Relaxed structures: Cmmm Nb5B6(010) on Cmcm YSi(111)

6 cells of Nb5B6(010) on 2 of YSi(111), with [001] along [11-2]; the film is strained by +3.9% and −3.4% in the plane and −0.1% along its normal. The learned potential PET-MAD placed the film on the substrate, for up to three pairs of terminations. DFT then relaxed up to 6 Å on each side of the interface, with the rest of the substrate held and the rest of the film rigid, and the same atoms of each slab alone.

The interface (72 B, 60 Nb, 20 Si and 20 Y atoms), relaxed in r2SCAN+rVV10:
172
Lattice="-4.071 5.5152 0 -7.2901 -5.5152 0 0 0 48" pbc="T T F"
Si -8.289 -3.34 6.595
Si -6.679 2.175 6.595
Y -6.846 -0.719 6.831
Y -1.165 -0.719 6.831
Y -5.474 -4.028 7.403
Y -3.864 1.487 7.403
Si -9.64 -1.49 7.466
Si -3.96 -1.49 7.466
Si -8.23 -0.582 9.359
Si -2.549 -0.582 9.359
Y -8.368 -3.53 9.536
Y -6.759 1.985 9.536
Y -5.441 -1.397 10.125
Y -3.831 4.118 10.125
Si -9.676 1.178 10.306
Si -3.996 1.178 10.306
Si -8.208 2.051 12.092
Si -2.527 2.051 12.092
Y -8.383 -0.89 12.27
Y -2.702 -0.89 12.27
Y -7.05 -4.272 12.875
Y -5.44 1.243 12.875
Si -5.615 -1.698 13.053
Si -4.005 3.817 13.053
Si -9.827 -0.777 14.842
Si -4.163 -0.811 14.876
Y -2.683 1.794 15.011
Y -8.418 1.775 15.09
Y -5.453 3.928 15.531
Si -7.246 -4.548 15.749
Y -7.033 -1.611 15.696
Si -5.564 0.968 15.777
Si -4.084 1.949 17.593
Y -9.998 -0.967 17.832
Y -4.266 -0.913 18.05
Si -5.704 -3.564 18.161
Y -6.975 1.307 18.238
Y -1.395 1.252 18.322
Si -5.489 3.734 18.287
Si -7.144 -1.691 18.621
Nb -4 1.763 20.389
Nb -6.682 -4.696 20.609
Nb -1.901 -1.068 20.584
Nb -4.385 -2.899 20.669
Nb -8.756 -1.971 20.657
Nb -6.361 -0.212 20.699
B -4.127 -0.596 21.297
B -1.703 1.239 21.261
B -6.551 -2.457 21.448
B -8.582 0.313 21.42
B -6.187 2.143 21.352
B -3.728 4.005 21.366
B -2.931 0.344 22.193
B -4.949 3.069 22.233
B -7.776 -3.383 22.255
B -5.326 -1.527 22.29
B -9.815 -0.596 22.282
B -7.38 1.242 22.288
Nb -5.535 -3.835 23.237
Nb -3.111 -1.977 23.211
Nb -7.585 -1.056 23.245
Nb -0.685 -0.139 23.193
Nb -5.136 0.788 23.185
Nb -2.725 2.606 23.172
B -7.782 -3.366 24.097
B -5.339 -1.516 24.107
B -9.813 -0.607 24.108
B -2.915 0.321 24.074
B -7.376 1.237 24.111
B -4.949 3.075 24.09
B -4.125 -0.595 25.045
B -1.706 1.233 25.041
B -6.16 2.157 25.047
B -3.736 3.988 25.043
B -6.56 -2.445 25.056
B -8.596 0.317 25.067
Nb -6.757 -4.739 25.781
Nb -4.327 -2.901 25.781
Nb -8.793 -1.981 25.781
Nb -1.897 -1.062 25.781
Nb -6.363 -0.143 25.781
Nb -3.932 1.695 25.781
Nb -6.561 -2.44 27.62
Nb -4.131 -0.602 27.62
Nb -8.596 0.317 27.62
Nb -1.701 1.236 27.62
Nb -6.166 2.156 27.62
Nb -3.736 3.994 27.62
B -6.758 -4.739 28.374
B -4.327 -2.901 28.374
B -8.793 -1.982 28.374
B -1.898 -1.062 28.374
B -6.363 -0.143 28.374
B -3.933 1.695 28.374
B -5.543 -3.819 29.395
B -3.113 -1.98 29.395
B -7.578 -1.061 29.395
B -0.683 -0.142 29.395
B -5.148 0.777 29.395
B -2.718 2.615 29.395
Nb -7.775 -3.361 30.148
Nb -5.345 -1.522 30.148
Nb -9.811 -0.603 30.148
Nb -2.915 0.316 30.148
Nb -7.381 1.235 30.148
Nb -4.951 3.074 30.148
Nb -5.543 -3.819 31.987
Nb -3.113 -1.981 31.987
Nb -7.578 -1.062 31.987
Nb -0.683 -0.143 31.987
Nb -5.149 0.777 31.987
Nb -2.719 2.615 31.987
B -7.775 -3.361 32.709
B -5.345 -1.522 32.709
B -9.811 -0.603 32.709
B -2.915 0.316 32.709
B -7.381 1.235 32.709
B -4.951 3.074 32.709
B -6.56 -2.442 33.665
B -4.13 -0.603 33.665
B -8.595 0.316 33.665
B -1.7 1.235 33.665
B -6.165 2.154 33.665
B -3.735 3.993 33.665
Nb -6.756 -4.741 34.567
Nb -4.326 -2.902 34.567
Nb -8.791 -1.983 34.567
Nb -1.896 -1.064 34.567
Nb -6.361 -0.145 34.567
Nb -3.931 1.694 34.567
B -6.559 -2.442 35.468
B -4.129 -0.604 35.468
B -8.595 0.316 35.468
B -1.699 1.235 35.468
B -6.165 2.154 35.468
B -3.735 3.992 35.468
B -7.775 -3.36 36.424
B -5.345 -1.522 36.424
B -9.81 -0.603 36.424
B -2.915 0.317 36.424
B -7.38 1.236 36.424
B -4.95 3.074 36.424
Nb -5.542 -3.819 37.133
Nb -3.112 -1.981 37.133
Nb -7.577 -1.061 37.133
Nb -0.682 -0.142 37.133
Nb -5.147 0.777 37.133
Nb -2.717 2.615 37.133
Nb -7.775 -3.362 38.983
Nb -5.345 -1.523 38.983
Nb -9.81 -0.604 38.983
Nb -2.915 0.315 38.983
Nb -7.38 1.234 38.983
Nb -4.95 3.073 38.983
B -5.542 -3.822 39.746
B -3.112 -1.983 39.746
B -7.578 -1.064 39.746
B -0.682 -0.145 39.746
B -5.148 0.774 39.746
B -2.718 2.613 39.746
B -6.758 -4.742 40.702
B -4.328 -2.903 40.702
B -8.793 -1.984 40.702
B -1.898 -1.065 40.702
B -6.363 -0.146 40.702
B -3.933 1.693 40.702
Nb -6.562 -2.442 41.44
Nb -4.132 -0.604 41.44
Nb -8.598 0.316 41.44
Nb -1.702 1.235 41.44
Nb -6.168 2.154 41.44
Nb -3.738 3.992 41.44

The strained slab of Cmmm Nb5B6(010) alone (72 B and 60 Nb atoms), relaxed in r2SCAN+rVV10:
132
Lattice="-4.071 5.5152 0 -7.2901 -5.5152 0 0 0 34.56" pbc="T T F"
Nb -6.746 -4.765 6.871
Nb -4.316 -2.926 6.871
Nb -8.782 -2.007 6.871
Nb -1.886 -1.088 6.871
Nb -6.352 -0.168 6.871
Nb -3.922 1.67 6.871
B -6.549 -2.466 7.563
B -4.119 -0.628 7.563
B -8.585 0.291 7.564
B -1.689 1.21 7.563
B -6.154 2.129 7.564
B -3.724 3.968 7.564
B -7.764 -3.386 8.461
B -5.334 -1.547 8.461
B -9.8 -0.628 8.462
B -2.904 0.291 8.461
B -7.37 1.21 8.462
B -4.939 3.049 8.461
Nb -5.531 -3.845 9.409
Nb -3.101 -2.007 9.41
Nb -7.567 -1.088 9.41
Nb -0.671 -0.169 9.409
Nb -5.137 0.751 9.409
Nb -2.707 2.589 9.409
B -7.764 -3.386 10.313
B -5.334 -1.547 10.313
B -9.8 -0.628 10.313
B -2.904 0.291 10.313
B -7.37 1.21 10.313
B -4.939 3.049 10.313
B -6.549 -2.467 11.259
B -4.119 -0.628 11.259
B -8.585 0.291 11.259
B -1.689 1.21 11.259
B -6.154 2.129 11.259
B -3.724 3.968 11.259
Nb -6.746 -4.765 11.994
Nb -4.316 -2.926 11.994
Nb -8.782 -2.007 11.994
Nb -1.886 -1.088 11.994
Nb -6.352 -0.169 11.994
Nb -3.922 1.67 11.994
Nb -6.55 -2.466 13.833
Nb -4.12 -0.628 13.833
Nb -8.586 0.291 13.833
Nb -1.69 1.211 13.833
Nb -6.156 2.13 13.833
Nb -3.726 3.968 13.833
B -6.747 -4.765 14.587
B -4.317 -2.926 14.587
B -8.782 -2.007 14.587
B -1.887 -1.088 14.587
B -6.352 -0.169 14.587
B -3.922 1.669 14.587
B -5.532 -3.845 15.608
B -3.102 -2.006 15.608
B -7.567 -1.087 15.608
B -0.672 -0.168 15.608
B -5.137 0.751 15.608
B -2.707 2.59 15.608
Nb -7.764 -3.386 16.361
Nb -5.335 -1.548 16.361
Nb -9.8 -0.629 16.361
Nb -2.904 0.291 16.361
Nb -7.37 1.21 16.361
Nb -4.94 3.048 16.361
Nb -5.532 -3.845 18.201
Nb -3.102 -2.007 18.201
Nb -7.568 -1.088 18.201
Nb -0.672 -0.168 18.201
Nb -5.138 0.751 18.201
Nb -2.708 2.589 18.201
B -7.764 -3.386 18.922
B -5.335 -1.548 18.922
B -9.8 -0.629 18.922
B -2.905 0.29 18.922
B -7.37 1.209 18.922
B -4.94 3.048 18.922
B -6.549 -2.467 19.878
B -4.119 -0.629 19.878
B -8.584 0.29 19.878
B -1.689 1.21 19.878
B -6.154 2.129 19.878
B -3.724 3.967 19.878
Nb -6.745 -4.766 20.78
Nb -4.315 -2.928 20.78
Nb -8.78 -2.009 20.78
Nb -1.885 -1.09 20.78
Nb -6.35 -0.171 20.78
Nb -3.92 1.668 20.78
B -6.549 -2.468 21.681
B -4.119 -0.629 21.681
B -8.584 0.29 21.681
B -1.688 1.209 21.681
B -6.154 2.128 21.681
B -3.724 3.967 21.681
B -7.764 -3.386 22.637
B -5.334 -1.547 22.637
B -9.8 -0.628 22.637
B -2.904 0.291 22.637
B -7.37 1.21 22.637
B -4.94 3.049 22.637
Nb -5.531 -3.845 23.346
Nb -3.101 -2.006 23.346
Nb -7.567 -1.087 23.346
Nb -0.671 -0.168 23.346
Nb -5.137 0.751 23.346
Nb -2.707 2.59 23.346
Nb -7.764 -3.387 25.196
Nb -5.334 -1.549 25.196
Nb -9.799 -0.63 25.196
Nb -2.904 0.289 25.196
Nb -7.369 1.209 25.196
Nb -4.939 3.047 25.196
B -5.531 -3.847 25.959
B -3.101 -2.009 25.959
B -7.567 -1.09 25.959
B -0.671 -0.171 25.959
B -5.137 0.749 25.959
B -2.707 2.587 25.959
B -6.747 -4.767 26.915
B -4.317 -2.929 26.915
B -8.782 -2.01 26.915
B -1.887 -1.09 26.915
B -6.352 -0.171 26.915
B -3.922 1.667 26.915
Nb -6.552 -2.467 27.653
Nb -4.122 -0.629 27.653
Nb -8.587 0.29 27.653
Nb -1.692 1.209 27.653
Nb -6.157 2.128 27.653
Nb -3.727 3.967 27.653

The interface (72 B, 60 Nb, 20 Si and 20 Y atoms), relaxed in r2SCAN+rVV10:
172
Lattice="-4.071 5.5152 0 -7.2901 -5.5152 0 0 0 48" pbc="T T F"
Si -8.289 -3.34 6.582
Si -6.679 2.175 6.582
Y -6.846 -0.719 6.818
Y -1.165 -0.719 6.818
Y -5.474 -4.028 7.39
Y -3.864 1.487 7.39
Si -9.64 -1.49 7.452
Si -3.96 -1.49 7.452
Si -8.23 -0.582 9.346
Si -2.549 -0.582 9.346
Y -8.368 -3.53 9.523
Y -6.759 1.985 9.523
Y -5.441 -1.397 10.112
Y -3.831 4.118 10.112
Si -9.676 1.178 10.292
Si -3.996 1.178 10.292
Si -8.208 2.051 12.079
Si -2.527 2.051 12.079
Y -8.383 -0.89 12.257
Y -2.702 -0.89 12.257
Y -7.05 -4.272 12.861
Y -5.44 1.243 12.861
Si -5.615 -1.698 13.039
Si -4.005 3.817 13.039
Si -4.144 -0.778 14.832
Si -9.845 -0.807 14.863
Y -8.361 1.796 14.996
Y -2.734 1.777 15.082
Y -7.06 -1.585 15.519
Si -5.635 0.97 15.74
Y -5.422 3.903 15.699
Si -7.181 -4.549 15.767
Si -5.699 -3.569 17.569
Y -4.318 -0.987 17.809
Y -9.94 -0.915 17.995
Si -4.074 1.91 18.081
Y -1.28 1.308 18.242
Si -7.093 -1.784 18.274
Y -7.09 1.24 18.301
Si -5.465 3.747 18.697
Nb -5.641 -3.718 20.355
Nb -7.61 -1.034 20.558
Nb -5.073 0.89 20.565
Nb -2.839 2.66 20.638
Nb -3.106 -1.945 20.65
Nb -0.701 -0.17 20.697
B -9.836 -0.56 21.33
B -7.405 1.277 21.274
B -7.831 -3.336 21.363
B -5.359 -1.467 21.372
B -2.927 0.357 21.457
B -4.965 3.094 21.503
B -8.632 0.377 22.245
B -6.585 -2.405 22.276
B -6.196 2.17 22.335
B -4.165 -0.556 22.351
B -1.727 1.287 22.368
B -3.744 4.028 22.387
Nb -6.768 -4.678 23.101
Nb -4.374 -2.863 23.086
Nb -8.81 -1.94 23.121
Nb -6.39 -0.106 23.098
Nb -1.931 -1.021 23.159
Nb -3.952 1.718 23.161
Nb -6.586 -2.396 24.964
Nb -4.159 -0.566 24.972
Nb -8.618 0.356 24.959
Nb -1.719 1.281 24.97
Nb -6.199 2.194 24.972
Nb -3.759 4.042 24.972
B -6.783 -4.696 25.684
B -4.353 -2.858 25.684
B -8.819 -1.939 25.684
B -1.923 -1.02 25.684
B -6.388 -0.101 25.684
B -3.958 1.738 25.684
B -5.567 -3.777 26.64
B -3.137 -1.939 26.64
B -7.603 -1.02 26.64
B -0.707 -0.101 26.64
B -5.173 0.819 26.64
B -2.743 2.657 26.64
Nb -7.799 -3.319 27.542
Nb -5.369 -1.481 27.542
Nb -9.834 -0.561 27.542
Nb -2.939 0.358 27.542
Nb -7.404 1.277 27.542
Nb -4.974 3.115 27.542
B -5.567 -3.778 28.443
B -3.137 -1.939 28.443
B -7.602 -1.02 28.443
B -0.707 -0.101 28.443
B -5.173 0.818 28.443
B -2.742 2.657 28.443
B -6.783 -4.696 29.398
B -4.353 -2.857 29.398
B -8.818 -1.938 29.398
B -1.923 -1.019 29.398
B -6.388 -0.1 29.398
B -3.958 1.738 29.398
Nb -6.585 -2.398 30.12
Nb -4.155 -0.56 30.12
Nb -8.621 0.36 30.12
Nb -1.725 1.279 30.12
Nb -6.191 2.198 30.12
Nb -3.761 4.036 30.12
Nb -6.784 -4.695 31.959
Nb -4.354 -2.857 31.959
Nb -8.819 -1.938 31.959
Nb -1.923 -1.018 31.959
Nb -6.389 -0.099 31.959
Nb -3.959 1.739 31.959
B -6.586 -2.398 32.713
B -4.156 -0.56 32.713
B -8.621 0.359 32.713
B -1.726 1.279 32.713
B -6.191 2.198 32.713
B -3.761 4.036 32.713
B -7.801 -3.316 33.734
B -5.371 -1.478 33.734
B -9.836 -0.559 33.734
B -2.941 0.361 33.734
B -7.406 1.28 33.734
B -4.976 3.118 33.734
Nb -5.568 -3.777 34.487
Nb -3.138 -1.939 34.487
Nb -7.603 -1.019 34.487
Nb -0.708 -0.1 34.487
Nb -5.173 0.819 34.487
Nb -2.743 2.657 34.487
Nb -7.801 -3.317 36.327
Nb -5.371 -1.478 36.327
Nb -9.837 -0.559 36.327
Nb -2.941 0.36 36.327
Nb -7.407 1.279 36.327
Nb -4.977 3.118 36.327
B -5.569 -3.777 37.042
B -3.139 -1.939 37.042
B -7.605 -1.02 37.042
B -0.709 -0.1 37.042
B -5.175 0.819 37.042
B -2.745 2.657 37.042
B -6.785 -4.697 37.99
B -4.355 -2.859 37.99
B -8.82 -1.939 37.99
B -1.925 -1.02 37.99
B -6.39 -0.101 37.99
B -3.96 1.737 37.99
Nb -6.585 -2.4 38.897
Nb -4.155 -0.562 38.897
Nb -8.621 0.358 38.897
Nb -1.725 1.277 38.897
Nb -6.191 2.196 38.897
Nb -3.761 4.034 38.897
B -6.783 -4.698 39.792
B -4.353 -2.86 39.792
B -8.819 -1.941 39.792
B -1.923 -1.021 39.792
B -6.388 -0.102 39.792
B -3.958 1.736 39.792
B -5.569 -3.778 40.722
B -3.139 -1.94 40.722
B -7.605 -1.021 40.722
B -0.709 -0.102 40.722
B -5.175 0.818 40.722
B -2.745 2.656 40.722
Nb -7.803 -3.317 41.412
Nb -5.373 -1.479 41.412
Nb -9.838 -0.56 41.412
Nb -2.943 0.359 41.412
Nb -7.408 1.279 41.412
Nb -4.978 3.117 41.412

The strained slab of Cmmm Nb5B6(010) alone (72 B and 60 Nb atoms), relaxed in r2SCAN+rVV10:
132
Lattice="-4.071 5.5152 0 -7.2901 -5.5152 0 0 0 34.56" pbc="T T F"
Nb -5.534 -3.829 6.884
Nb -3.105 -1.992 6.884
Nb -7.569 -1.073 6.884
Nb -0.674 -0.153 6.884
Nb -5.14 0.765 6.884
Nb -2.71 2.604 6.884
B -7.767 -3.371 7.619
B -5.337 -1.533 7.62
B -9.802 -0.613 7.619
B -2.907 0.306 7.619
B -7.372 1.225 7.619
B -4.943 3.063 7.619
B -6.552 -2.452 8.575
B -4.122 -0.613 8.575
B -8.587 0.306 8.574
B -1.692 1.225 8.575
B -6.157 2.144 8.574
B -3.727 3.983 8.574
Nb -6.749 -4.75 9.357
Nb -4.318 -2.912 9.357
Nb -8.784 -1.992 9.357
Nb -1.889 -1.073 9.357
Nb -6.355 -0.153 9.357
Nb -3.924 1.685 9.357
Nb -6.552 -2.451 11.214
Nb -4.122 -0.613 11.214
Nb -8.587 0.306 11.214
Nb -1.692 1.225 11.214
Nb -6.157 2.145 11.214
Nb -3.727 3.983 11.214
B -6.749 -4.749 11.924
B -4.319 -2.911 11.924
B -8.785 -1.992 11.924
B -1.889 -1.073 11.924
B -6.355 -0.153 11.924
B -3.925 1.685 11.924
B -5.534 -3.83 12.88
B -3.103 -1.992 12.88
B -7.569 -1.073 12.88
B -0.673 -0.154 12.88
B -5.139 0.766 12.88
B -2.709 2.604 12.88
Nb -7.765 -3.372 13.782
Nb -5.335 -1.534 13.782
Nb -9.8 -0.614 13.782
Nb -2.905 0.305 13.782
Nb -7.37 1.224 13.782
Nb -4.94 3.062 13.782
B -5.533 -3.831 14.683
B -3.103 -1.992 14.683
B -7.569 -1.073 14.683
B -0.673 -0.154 14.683
B -5.139 0.765 14.683
B -2.709 2.604 14.683
B -6.749 -4.749 15.638
B -4.319 -2.91 15.638
B -8.784 -1.991 15.638
B -1.889 -1.072 15.638
B -6.354 -0.153 15.638
B -3.924 1.685 15.638
Nb -6.551 -2.451 16.36
Nb -4.121 -0.613 16.36
Nb -8.587 0.307 16.36
Nb -1.691 1.226 16.36
Nb -6.157 2.145 16.36
Nb -3.727 3.983 16.36
Nb -6.75 -4.748 18.199
Nb -4.32 -2.91 18.199
Nb -8.785 -1.991 18.199
Nb -1.89 -1.071 18.199
Nb -6.355 -0.152 18.199
Nb -3.925 1.686 18.199
B -6.552 -2.451 18.953
B -4.122 -0.613 18.953
B -8.587 0.306 18.953
B -1.692 1.226 18.953
B -6.157 2.145 18.953
B -3.727 3.983 18.953
B -7.767 -3.369 19.974
B -5.337 -1.531 19.974
B -9.803 -0.612 19.974
B -2.907 0.308 19.974
B -7.372 1.227 19.974
B -4.942 3.065 19.974
Nb -5.534 -3.83 20.727
Nb -3.104 -1.992 20.727
Nb -7.569 -1.072 20.727
Nb -0.674 -0.153 20.727
Nb -5.139 0.766 20.727
Nb -2.709 2.604 20.727
Nb -7.767 -3.37 22.567
Nb -5.337 -1.531 22.567
Nb -9.803 -0.612 22.567
Nb -2.907 0.307 22.567
Nb -7.373 1.226 22.567
Nb -4.943 3.065 22.567
B -5.535 -3.83 23.282
B -3.105 -1.992 23.282
B -7.571 -1.073 23.282
B -0.675 -0.153 23.282
B -5.141 0.766 23.282
B -2.711 2.604 23.282
B -6.751 -4.75 24.23
B -4.321 -2.912 24.23
B -8.787 -1.992 24.23
B -1.891 -1.073 24.23
B -6.356 -0.154 24.23
B -3.926 1.684 24.23
Nb -6.551 -2.453 25.137
Nb -4.121 -0.615 25.137
Nb -8.587 0.305 25.137
Nb -1.691 1.224 25.137
Nb -6.157 2.143 25.137
Nb -3.727 3.981 25.137
B -6.749 -4.751 26.032
B -4.319 -2.913 26.032
B -8.785 -1.994 26.032
B -1.889 -1.074 26.032
B -6.355 -0.155 26.032
B -3.925 1.683 26.032
B -5.535 -3.831 26.962
B -3.105 -1.993 26.962
B -7.571 -1.074 26.962
B -0.675 -0.155 26.962
B -5.141 0.765 26.962
B -2.711 2.603 26.962
Nb -7.769 -3.37 27.652
Nb -5.339 -1.532 27.652
Nb -9.804 -0.613 27.652
Nb -2.909 0.306 27.652
Nb -7.374 1.226 27.652
Nb -4.944 3.064 27.652
